Relaxed structures: In0.3125Al0.6875As0.3125Sb0.6875/In0.3125Ga0.6875As0.3125Sb0.6875 on InAs(110)

Each layer is strained to the substrate's lattice, and an alloy is one quasirandom cell.

Bulk In0.3125Al0.6875As0.3125Sb0.6875, strained in its (110) plane (11 Al, 5 As, 5 In and 11 Sb atoms), relaxed in r2SCAN+rVV10:
32
Lattice="8.6069 0 0 0 12.172 0 0 0 8.6864" pbc="T T T"
Sb 6.366 4.457 1.041
Al 4.362 6.185 0.98
In 8.557 12.074 1.032
Sb 2.251 4.563 1.124
In 8.566 6.109 1.118
As 6.336 10.561 1.072
As 2.246 10.678 1.141
Al 4.328 11.998 1.11
Sb 4.335 1.411 3.241
Sb 8.586 7.877 3.231
Al 2.203 9.271 3.162
Sb 8.584 1.536 3.341
Al 2.214 3.007 3.272
Al 6.403 3.033 3.253
Sb 4.336 7.666 3.253
Al 6.407 9.339 3.267
Sb 2.259 4.595 5.385
In 8.58 6.151 5.391
Sb 2.146 10.747 5.372
Al 4.429 12.081 5.412
Sb 6.361 4.489 5.462
Al 4.349 6.213 5.537
As 6.432 10.631 5.453
Al 8.455 12.135 5.515
As 8.492 1.407 7.525
Sb 4.395 1.324 7.624
In 2.083 2.888 7.578
Al 6.522 2.891 7.593
As 4.433 7.605 7.608
Sb 8.506 7.773 7.618
Al 6.321 9.238 7.601
In 2.292 9.16 7.669

Bulk In0.3125Ga0.6875As0.3125Sb0.6875, strained in its (110) plane (5 As, 11 Ga, 5 In and 11 Sb atoms), relaxed in r2SCAN+rVV10:
32
Lattice="8.6069 0 0 0 12.172 0 0 0 8.6347" pbc="T T T"
Sb 6.378 4.453 1.043
Ga 4.369 6.158 0.991
In 8.559 12.068 1.025
Sb 2.25 4.561 1.125
In 8.569 6.112 1.115
As 6.334 10.57 1.067
As 2.257 10.681 1.141
Ga 4.336 12.013 1.11
Sb 4.338 1.423 3.225
Ga 6.399 3.025 3.235
Sb 4.338 7.669 3.234
Sb 8.595 7.893 3.213
Ga 2.214 9.272 3.161
Ga 6.408 9.323 3.247
Sb 8.584 1.556 3.316
Ga 2.223 3.01 3.261
Sb 2.153 10.754 5.344
Sb 6.368 4.485 5.421
Sb 2.262 4.597 5.355
In 8.582 6.15 5.354
As 6.418 10.645 5.41
Ga 4.419 12.093 5.372
Ga 4.356 6.191 5.485
Ga 8.458 12.146 5.463
As 8.476 1.415 7.48
In 2.072 2.88 7.535
Ga 6.49 2.893 7.545
Ga 6.318 9.219 7.549
Sb 4.385 1.323 7.574
As 4.421 7.584 7.56
Sb 8.507 7.78 7.57
In 2.304 9.156 7.631

A superlattice of the two layers (22 Al, 20 As, 22 Ga, 20 In and 44 Sb atoms), relaxed in r2SCAN:
128
Lattice="8.6069 0 0 0 12.172 0 0 0 34.6422" pbc="T T T"
Sb 6.365 4.452 1.041
Al 4.364 6.183 0.982
In 8.553 12.076 1.037
Sb 2.252 4.565 1.131
In 8.561 6.105 1.125
As 6.336 10.564 1.077
As 2.246 10.68 1.149
Al 4.33 11.994 1.113
Sb 4.336 1.409 3.243
Sb 8.584 7.877 3.236
Al 2.203 9.269 3.166
Sb 8.584 1.536 3.347
Al 2.215 3.006 3.276
Al 6.403 3.028 3.253
Sb 4.336 7.665 3.256
Al 6.405 9.338 3.269
Sb 2.26 4.595 5.387
In 8.579 6.149 5.392
Sb 2.146 10.746 5.373
Al 4.429 12.079 5.415
Sb 6.36 4.487 5.46
Al 4.349 6.212 5.538
As 6.43 10.631 5.455
Al 8.454 12.134 5.517
As 8.49 1.406 7.526
Sb 4.395 1.324 7.625
In 2.082 2.887 7.579
Al 6.521 2.891 7.592
As 4.433 7.604 7.609
Sb 8.504 7.77 7.62
Al 6.321 9.237 7.602
In 2.291 9.158 7.669
Sb 6.364 4.456 9.728
Al 4.362 6.185 9.667
In 8.556 12.074 9.721
Sb 2.252 4.562 9.811
In 8.564 6.106 9.806
As 6.335 10.562 9.757
As 2.247 10.676 9.828
Al 4.327 11.996 9.797
Al 2.203 9.27 11.847
Sb 4.335 1.408 11.93
Al 6.402 3.03 11.94
Sb 4.335 7.666 11.94
Sb 8.585 7.878 11.915
Sb 8.583 1.537 12.027
Al 2.215 3.005 11.957
Al 6.405 9.337 11.951
Sb 6.358 4.487 14.148
Sb 2.26 4.596 14.067
In 8.578 6.15 14.073
As 6.43 10.628 14.136
Sb 2.145 10.744 14.056
Al 4.428 12.075 14.1
Al 4.348 6.212 14.224
Al 8.453 12.133 14.196
As 8.49 1.405 16.205
Sb 4.393 1.323 16.309
In 2.081 2.885 16.257
Al 6.52 2.889 16.278
As 4.429 7.596 16.296
Sb 8.503 7.774 16.298
Al 6.313 9.233 16.285
In 2.295 9.154 16.353
Sb 6.378 4.458 18.418
Ga 4.365 6.16 18.364
As 6.334 10.57 18.434
In 8.562 12.068 18.396
Sb 2.249 4.559 18.489
In 8.57 6.114 18.485
As 2.258 10.676 18.505
Ga 4.334 12.015 18.48
Ga 2.216 9.274 20.529
Sb 4.339 1.423 20.597
Ga 2.226 3.011 20.627
Ga 6.399 3.028 20.609
Sb 4.338 7.67 20.607
Sb 8.597 7.893 20.582
Ga 6.409 9.323 20.618
Sb 8.585 1.558 20.683
Sb 2.263 4.598 22.723
In 8.582 6.15 22.723
Sb 2.155 10.755 22.712
Ga 4.421 12.097 22.746
Sb 6.368 4.486 22.795
As 6.419 10.647 22.782
Ga 8.459 12.147 22.831
Ga 4.358 6.193 22.86
Sb 4.386 1.326 24.947
As 8.477 1.415 24.851
In 2.071 2.882 24.905
Ga 6.492 2.895 24.919
As 4.421 7.587 24.936
Sb 8.507 7.777 24.942
Ga 6.321 9.222 24.924
In 2.302 9.157 25.001
Ga 4.369 6.159 27.001
In 8.56 12.071 27.034
Sb 6.38 4.455 27.052
Sb 2.251 4.561 27.131
In 8.569 6.113 27.124
As 6.335 10.573 27.077
As 2.258 10.681 27.147
Ga 4.336 12.015 27.117
Sb 4.34 1.424 29.232
Ga 6.4 3.027 29.243
Sb 4.339 7.671 29.244
Sb 8.596 7.893 29.222
Ga 2.215 9.274 29.168
Sb 8.586 1.558 29.324
Ga 2.227 3.012 29.268
Ga 6.408 9.324 29.258
Sb 6.37 4.487 31.427
Sb 2.262 4.597 31.365
In 8.583 6.15 31.363
As 6.419 10.65 31.42
Sb 2.154 10.756 31.35
Ga 4.42 12.099 31.381
Ga 4.357 6.192 31.493
Ga 8.459 12.149 31.472
As 8.477 1.415 33.493
In 2.071 2.883 33.548
Sb 4.387 1.326 33.582
Ga 6.492 2.895 33.55
As 4.424 7.595 33.565
Sb 8.508 7.773 33.584
In 2.298 9.16 33.637
Ga 6.328 9.224 33.557
